Relaxed structures: P-62m CaP(10-10) on I-42d CuGaS2(101)

2 cells of CaP(10-10) on 3 of CuGaS2(101), with [1-21-3] along [1-3-1]; the film is strained by +4.4% and +2.8% in the plane and −2.2% along its normal. The learned potential PET-MAD placed the film on the substrate, for up to three pairs of terminations. DFT then relaxed up to 6 Å on each side of the interface, with the rest of the substrate held and the rest of the film rigid, and the same atoms of each slab alone.

The interface (48 Ca, 30 Cu, 30 Ga, 48 P and 60 S atoms), relaxed in r2SCAN+rVV10:
216
Lattice="7.9583 5.8653 0 -7.9583 5.8653 0 0 0 61.44" pbc="T T F"
S -1.647 1.563 6.71
S -4.299 7.428 6.71
S 1.006 7.428 6.71
Cu -0.073 0.267 7.264
Cu -2.726 6.132 7.264
Cu 2.58 6.132 7.264
Cu -0.305 2.854 7.916
Cu -2.958 8.719 7.916
Cu 2.348 8.719 7.916
S -6.537 4.95 8.216
S -1.231 4.95 8.216
S 4.074 4.95 8.216
Ga -5.22 6.821 8.667
Ga 0.085 6.821 8.667
Ga 5.391 6.821 8.667
S 1.361 2.685 9.373
S -1.292 8.55 9.373
S 4.013 8.55 9.373
Ga -2.66 4.486 9.962
Ga 2.645 4.486 9.962
Ga -0.008 10.351 9.962
S -3.987 6.245 10.547
S 1.318 6.245 10.547
S 6.624 6.245 10.547
Cu 0.001 2.138 11.124
Cu -2.652 8.004 11.124
Cu 2.654 8.004 11.124
S -1.324 3.899 11.723
S 3.982 3.899 11.723
S 1.329 9.764 11.723
Cu -5.306 5.665 12.315
Cu 0 5.665 12.315
Cu 5.306 5.665 12.315
S 1.326 1.565 12.904
S -1.326 7.43 12.904
S 3.979 7.43 12.904
Ga -2.653 3.332 13.498
Ga 2.653 3.332 13.498
Ga 0 9.197 13.498
S -3.982 5.098 14.089
S 1.324 5.098 14.089
S 6.629 5.098 14.089
Ga 0 0.999 14.681
Ga -2.653 6.865 14.681
Ga 2.653 6.865 14.681
S -1.326 2.767 15.274
S -3.979 8.632 15.274
S 1.326 8.632 15.274
Cu -5.306 4.532 15.864
Cu 0 4.532 15.864
Cu 5.306 4.532 15.864
S -6.629 6.298 16.455
S -1.324 6.298 16.455
S 3.982 6.298 16.455
Cu -2.653 2.199 17.047
Cu 2.653 2.199 17.047
Cu 0 8.065 17.047
S -3.979 3.964 17.636
S 1.326 3.964 17.636
S -1.326 9.83 17.636
Ga -2.653 5.732 18.23
Ga 2.653 5.732 18.23
Ga 0 11.597 18.23
S -1.329 1.633 18.821
S -3.982 7.498 18.821
S 1.324 7.498 18.821
Ga 0 3.399 19.413
Ga -2.653 9.264 19.413
Ga 2.653 9.264 19.413
S -6.632 5.166 20.006
S -1.326 5.166 20.006
S 3.979 5.166 20.006
Cu -5.306 6.931 20.595
Cu 0 6.932 20.595
Cu 5.306 6.931 20.595
S 1.329 2.832 21.187
S -1.324 8.698 21.187
S 3.982 8.698 21.187
Cu -2.653 4.599 21.778
Cu 2.653 4.599 21.778
Cu 0 10.464 21.778
S -3.979 6.364 22.368
S 1.326 6.364 22.368
S 6.632 6.364 22.368
Ga 0 2.266 22.961
Ga -2.653 8.131 22.961
Ga 2.653 8.131 22.961
S -1.329 4.032 23.553
S 3.977 4.032 23.553
S 1.324 9.898 23.553
Ga -5.296 5.804 24.134
Ga 0.013 5.781 24.141
Ga 5.299 5.813 24.153
S -1.345 7.523 24.717
S 1.323 1.683 24.773
S 3.961 7.572 24.751
Cu -0.172 9.371 25.174
Cu 2.693 3.427 25.348
Cu -2.614 3.438 25.388
S 1.307 5.155 25.909
S -3.913 5.283 25.863
S 6.658 5.302 25.936
Cu 2.495 7.042 26.475
Cu -2.484 6.945 26.624
Cu 0.105 1.144 26.663
S 1.21 8.875 26.884
S -3.842 8.739 27.054
S -1.365 2.803 27.228
Ga -5.358 4.689 27.498
Ga -0.056 4.611 27.7
Ga 5.304 4.713 27.675
S 3.836 6.375 28.189
S -1.14 6.445 28.369
S -6.485 6.46 28.494
Ga 0.919 7.625 28.776
Ga 2.987 2.304 28.941
Ga -2.825 2.228 28.974
S -4.171 4.024 29.224
S 1.463 4.025 29.378
S -1.387 10.449 29.625
Ca 2.739 6.051 30.834
P -3.463 7.931 30.806
P 5.024 4.157 31.09
Ca -5.079 5.592 31.146
P 5.383 7.707 31.277
Ca -0.444 8.435 31.274
Ca 0.047 2.879 31.407
P -2.491 3.955 31.876
P 1.135 10.398 33.244
P 1.193 0.936 33.323
Ca 6.366 5.771 33.281
P 1.159 6.893 33.264
Ca 3.509 2.822 33.411
P 1.308 4.648 33.376
Ca 3.568 8.665 33.463
Ca -1.485 5.626 33.631
Ca -0.072 2.768 35.313
Ca -0.065 8.68 35.323
P 5.183 3.965 35.483
P -2.791 7.52 35.452
P 5.181 7.487 35.511
P -2.788 3.928 35.641
Ca -5.357 5.705 35.652
Ca 2.625 5.732 35.684
Ca -1.38 5.711 37.501
Ca 6.578 5.711 37.501
P 1.173 1.615 37.662
P 1.192 3.943 37.667
P 1.173 7.481 37.662
P 1.192 9.809 37.667
Ca -4.071 8.646 37.828
Ca 3.888 8.646 37.828
Ca -0.385 2.776 39.814
P -2.85 4.582 39.813
P 5.108 4.582 39.813
Ca -5.635 5.715 39.815
Ca 2.323 5.715 39.815
P -2.793 6.853 39.816
P 5.165 6.853 39.816
Ca -0.385 8.641 39.814
Ca -4.07 8.647 41.803
Ca 3.888 8.647 41.803
P 1.173 1.617 41.962
P 1.191 3.944 41.965
P 1.173 7.482 41.962
P 1.191 9.809 41.965
Ca -1.381 5.712 42.127
Ca 6.578 5.712 42.127
Ca -5.359 5.711 43.959
Ca 2.599 5.711 43.959
P -2.787 3.943 44.125
P 5.171 3.943 44.125
P -2.806 7.481 44.12
P 5.152 7.481 44.12
Ca -0.092 2.781 44.286
Ca -0.092 8.646 44.286
P 1.186 0.987 46.274
Ca 3.594 2.776 46.272
P 1.129 4.582 46.271
Ca -1.656 5.715 46.273
Ca 6.302 5.715 46.273
P 1.186 6.853 46.274
Ca 3.594 8.641 46.272
P 1.129 10.447 46.271
Ca -0.091 2.782 48.261
Ca -0.091 8.647 48.261
P -2.788 3.944 48.423
P 5.17 3.944 48.423
P -2.806 7.482 48.42
P 5.152 7.482 48.42
Ca -5.36 5.712 48.585
Ca 2.599 5.712 48.585
Ca -1.38 5.711 50.417
Ca 6.578 5.711 50.417
P 1.173 1.615 50.578
P 1.192 3.943 50.583
P 1.173 7.481 50.578
P 1.192 9.809 50.583
Ca -4.093 8.645 50.711
Ca 3.865 8.645 50.711
Ca -0.448 2.783 52.638
Ca -0.448 8.648 52.638
Ca -5.673 5.717 52.736
Ca 2.285 5.717 52.736
P -2.856 4.576 52.806
P 5.102 4.576 52.806
P -2.853 6.859 52.811
P 5.106 6.859 52.811
Ca 3.634 2.785 54.55
Ca 3.634 8.65 54.55
P 1.109 1.669 54.765
P 1.107 3.889 54.774
Ca -0.979 5.713 54.772
Ca 6.979 5.713 54.772
P 1.108 7.535 54.765
P 1.107 9.755 54.774

The strained slab of P-62m CaP(10-10) alone (48 Ca and 48 P atoms), relaxed in r2SCAN+rVV10:
96
Lattice="7.9583 5.8653 0 -7.9583 5.8653 0 0 0 38.4" pbc="T T F"
P -2.834 3.905 7.436
P 5.124 3.905 7.436
Ca -4.918 5.709 7.426
Ca 3.041 5.709 7.426
P -2.832 7.512 7.44
P 5.126 7.512 7.44
Ca -0.344 2.777 7.674
Ca -0.344 8.642 7.674
P 1.173 0.977 9.406
P 1.173 4.578 9.407
P 1.173 6.842 9.406
P 1.173 10.443 9.407
Ca -1.692 5.709 9.478
Ca 6.266 5.709 9.478
Ca 3.627 2.776 9.569
Ca 3.627 8.641 9.569
Ca -0.069 2.777 11.493
Ca -0.069 8.642 11.493
P -2.766 3.934 11.695
P 5.193 3.934 11.695
P -2.77 7.478 11.695
P 5.189 7.478 11.695
Ca -5.336 5.709 11.796
Ca 2.622 5.709 11.796
Ca -1.356 5.707 13.647
Ca 6.602 5.707 13.647
P 1.197 1.611 13.808
P 1.216 3.939 13.812
P 1.197 7.476 13.808
P 1.216 9.804 13.812
Ca -4.047 8.642 13.973
Ca 3.911 8.642 13.973
Ca -0.361 2.771 15.959
P -2.827 4.577 15.958
P 5.132 4.577 15.958
Ca -5.612 5.71 15.96
Ca 2.347 5.71 15.96
P -2.769 6.848 15.961
P 5.189 6.848 15.961
Ca -0.361 8.637 15.959
Ca -4.046 8.643 17.948
Ca 3.912 8.643 17.948
P 1.197 1.612 18.108
P 1.215 3.939 18.11
P 1.197 7.478 18.108
P 1.215 9.805 18.11
Ca -1.357 5.707 18.273
Ca 6.602 5.707 18.273
Ca -5.335 5.707 20.105
Ca 2.623 5.707 20.105
P -2.763 3.939 20.27
P 5.195 3.939 20.27
P -2.783 7.476 20.266
P 5.176 7.476 20.266
Ca -0.068 2.776 20.431
Ca -0.068 8.642 20.431
P 1.21 0.983 22.419
Ca 3.618 2.771 22.417
P 1.153 4.577 22.416
Ca -1.633 5.71 22.418
Ca 6.326 5.71 22.418
P 1.21 6.848 22.419
Ca 3.618 8.637 22.417
P 1.153 10.442 22.416
Ca -0.067 2.777 24.406
Ca -0.067 8.643 24.406
P -2.764 3.939 24.568
P 5.194 3.939 24.568
P -2.782 7.478 24.566
P 5.176 7.478 24.566
Ca -5.336 5.707 24.731
Ca 2.623 5.707 24.731
Ca -1.356 5.707 26.563
Ca 6.602 5.707 26.563
P 1.197 1.611 26.724
P 1.216 3.939 26.729
P 1.197 7.476 26.724
P 1.216 9.804 26.729
Ca -4.069 8.64 26.857
Ca 3.889 8.64 26.857
Ca -0.424 2.778 28.783
Ca -0.424 8.644 28.783
Ca -5.649 5.712 28.882
Ca 2.309 5.712 28.882
P -2.832 4.571 28.951
P 5.126 4.571 28.951
P -2.829 6.854 28.956
P 5.13 6.854 28.956
Ca 3.658 2.78 30.695
Ca 3.658 8.646 30.695
P 1.132 1.665 30.91
P 1.131 3.884 30.919
Ca -0.955 5.709 30.918
Ca 7.003 5.709 30.918
P 1.132 7.53 30.91
P 1.131 9.75 30.919

The interface (48 Ca, 30 Cu, 30 Ga, 48 P and 60 S atoms), relaxed in r2SCAN+rVV10:
216
Lattice="7.9583 5.8653 0 -7.9583 5.8653 0 0 0 61.44" pbc="T T F"
S -6.631 5.031 6.663
S -1.326 5.031 6.663
S 3.98 5.031 6.663
S 1.266 2.735 7.65
S -1.387 8.601 7.65
S 3.919 8.601 7.65
Ga -5.686 6.636 7.789
Ga -0.381 6.636 7.789
Ga 4.925 6.636 7.789
Ga -2.661 4.394 8.343
Ga 2.645 4.394 8.343
Ga -0.008 10.259 8.343
S -3.904 6.236 9.071
S 1.401 6.236 9.071
S 6.707 6.236 9.071
Cu 0.099 2.175 9.531
Cu -2.554 8.04 9.531
Cu 2.752 8.04 9.531
S -1.339 3.873 10.173
S 3.967 3.873 10.173
S 1.314 9.738 10.173
Cu -5.339 5.646 10.754
Cu -0.033 5.646 10.754
Cu 5.272 5.646 10.754
S 1.327 1.569 11.366
S -1.326 7.435 11.366
S 3.98 7.435 11.366
Ga -2.653 3.332 11.955
Ga 2.653 3.332 11.955
Ga 0 9.197 11.955
S -3.982 5.098 12.546
S 1.324 5.098 12.546
S 6.629 5.098 12.546
Ga 0 0.999 13.138
Ga -2.653 6.865 13.138
Ga 2.653 6.865 13.138
S -1.326 2.767 13.732
S -3.979 8.632 13.732
S 1.326 8.632 13.732
Cu -5.306 4.532 14.321
Cu 0 4.532 14.321
Cu 5.306 4.532 14.321
S -6.629 6.298 14.912
S -1.324 6.298 14.912
S 3.982 6.298 14.912
Cu -2.653 2.199 15.504
Cu 2.653 2.199 15.504
Cu 0 8.065 15.504
S -3.979 3.964 16.093
S 1.326 3.964 16.093
S -1.326 9.83 16.093
Ga -2.653 5.732 16.687
Ga 2.653 5.732 16.687
Ga 0 11.597 16.687
S -1.329 1.633 17.278
S -3.982 7.498 17.278
S 1.324 7.498 17.278
Ga 0 3.399 17.87
Ga -2.653 9.264 17.87
Ga 2.653 9.264 17.87
S -6.632 5.166 18.463
S -1.326 5.166 18.463
S 3.979 5.166 18.463
Cu -5.306 6.931 19.053
Cu 0 6.932 19.053
Cu 5.306 6.931 19.053
S 1.329 2.832 19.644
S -1.324 8.698 19.644
S 3.982 8.698 19.644
Cu -2.653 4.599 20.236
Cu 2.653 4.599 20.236
Cu 0 10.464 20.236
S -3.979 6.364 20.825
S 1.326 6.364 20.825
S 6.632 6.364 20.825
Ga 0 2.266 21.419
Ga -2.653 8.131 21.419
Ga 2.653 8.131 21.419
S -1.329 4.032 22.01
S 3.977 4.032 22.01
S 1.324 9.898 22.01
Ga -5.306 5.798 22.602
Ga 0 5.798 22.602
Ga 5.306 5.799 22.602
S 1.326 1.701 23.195
S -1.326 7.566 23.195
S 3.979 7.566 23.195
Cu -2.653 3.466 23.785
Cu 2.653 3.466 23.785
Cu 0 9.331 23.785
S -3.958 5.236 24.367
S 1.335 5.244 24.363
S 6.602 5.222 24.382
Cu -0.061 1.14 24.906
Cu -2.555 6.94 25.034
Cu 2.666 6.998 25.015
S -3.916 8.745 25.428
S -1.299 2.925 25.563
S 1.275 8.73 25.591
Ga -5.281 4.58 26.108
Ga 5.22 4.692 26.133
Ga -0.026 4.777 26.144
S -6.644 6.361 26.596
S -1.362 6.427 26.902
S 3.969 6.462 26.873
Ga 2.613 2.337 27.085
Ga -2.508 2.29 27.419
Ga -0.051 8.22 27.411
S 1.524 4.288 27.786
S -3.907 4.043 27.856
S -1.496 9.964 27.965
Cu 7.684 6.019 28.075
Cu 0.213 2.889 28.693
Cu 3.661 5.602 28.998
S -4.387 7.626 28.951
S -1.352 1.642 29.339
Cu -3.707 5.591 29.437
S 0.895 8.262 29.443
Cu -3.076 9.337 29.546
Cu 3.045 8.864 29.585
P 4.254 5.152 31.145
Ca -5.737 7.036 31.269
Ca -0.74 9.76 31.281
Ca -1.138 3.874 31.353
Ca 1.965 6.853 31.424
P -3.767 2.813 31.515
P -3.657 5.074 31.572
P -3.329 8.884 31.781
P 0.315 2.182 33.289
P -7.642 5.786 33.274
Ca 5.451 6.831 33.331
P 0.262 5.709 33.394
Ca 2.694 3.991 33.497
Ca -2.462 6.892 33.521
P 0.3 7.98 33.484
Ca -5.323 3.957 33.583
Ca -0.981 3.935 35.394
Ca -0.998 9.82 35.364
P -3.659 2.792 35.607
P -3.68 5.113 35.624
P 4.278 5.118 35.563
P -3.715 8.669 35.624
Ca -6.254 6.903 35.713
Ca 1.718 6.878 35.765
Ca -2.283 6.891 37.564
Ca 5.675 6.891 37.564
P 0.289 2.794 37.73
P 0.269 5.122 37.725
P 0.289 8.659 37.73
P 0.269 10.987 37.725
Ca -4.974 3.957 37.89
Ca 2.984 3.957 37.89
Ca -1.288 3.962 39.877
P -3.697 5.75 39.878
P 4.262 5.75 39.878
Ca -6.539 6.888 39.877
Ca 1.42 6.888 39.877
P -3.754 8.021 39.876
P 4.205 8.021 39.876
Ca -1.288 9.827 39.877
Ca -4.973 3.956 41.865
Ca 2.985 3.956 41.865
P 0.288 2.794 42.028
P 0.27 5.121 42.025
P 0.288 8.659 42.028
P 0.27 10.986 42.025
Ca -2.284 6.891 42.19
Ca 5.675 6.891 42.19
Ca -6.262 6.891 44.022
Ca 1.696 6.891 44.022
P -3.69 2.794 44.188
P -3.71 5.122 44.183
P 4.248 5.122 44.183
P -3.69 8.659 44.188
Ca -0.995 3.957 44.348
Ca -0.995 9.822 44.348
P 0.225 2.156 46.334
Ca -5.268 3.962 46.335
Ca 2.691 3.962 46.335
P -7.676 5.75 46.337
P 0.283 5.75 46.337
Ca -2.56 6.888 46.335
Ca 5.399 6.888 46.335
P 0.225 8.021 46.334
Ca -0.994 3.956 48.323
Ca -0.994 9.821 48.323
P -3.691 2.794 48.486
P -3.709 5.121 48.483
P 4.249 5.121 48.483
P -3.691 8.659 48.486
Ca -6.263 6.891 48.648
Ca 1.695 6.891 48.648
Ca -2.283 6.891 50.48
Ca 5.675 6.891 50.48
P 0.289 2.794 50.646
P 0.269 5.122 50.641
P 0.289 8.659 50.646
P 0.269 10.987 50.641
Ca -4.996 3.958 50.774
Ca 2.962 3.958 50.774
Ca -1.351 3.954 52.7
Ca -1.351 9.82 52.7
Ca 1.382 1.021 52.799
Ca 1.382 6.886 52.799
P -3.756 5.744 52.873
P 4.202 5.744 52.873
P -3.759 8.027 52.868
P 4.199 8.027 52.868
Ca -5.227 3.953 54.612
Ca 2.731 3.953 54.612
P 0.204 2.848 54.837
P 0.205 5.068 54.827
Ca -1.882 6.89 54.835
Ca 6.076 6.89 54.835
P 0.204 8.714 54.837
P 0.205 10.934 54.827
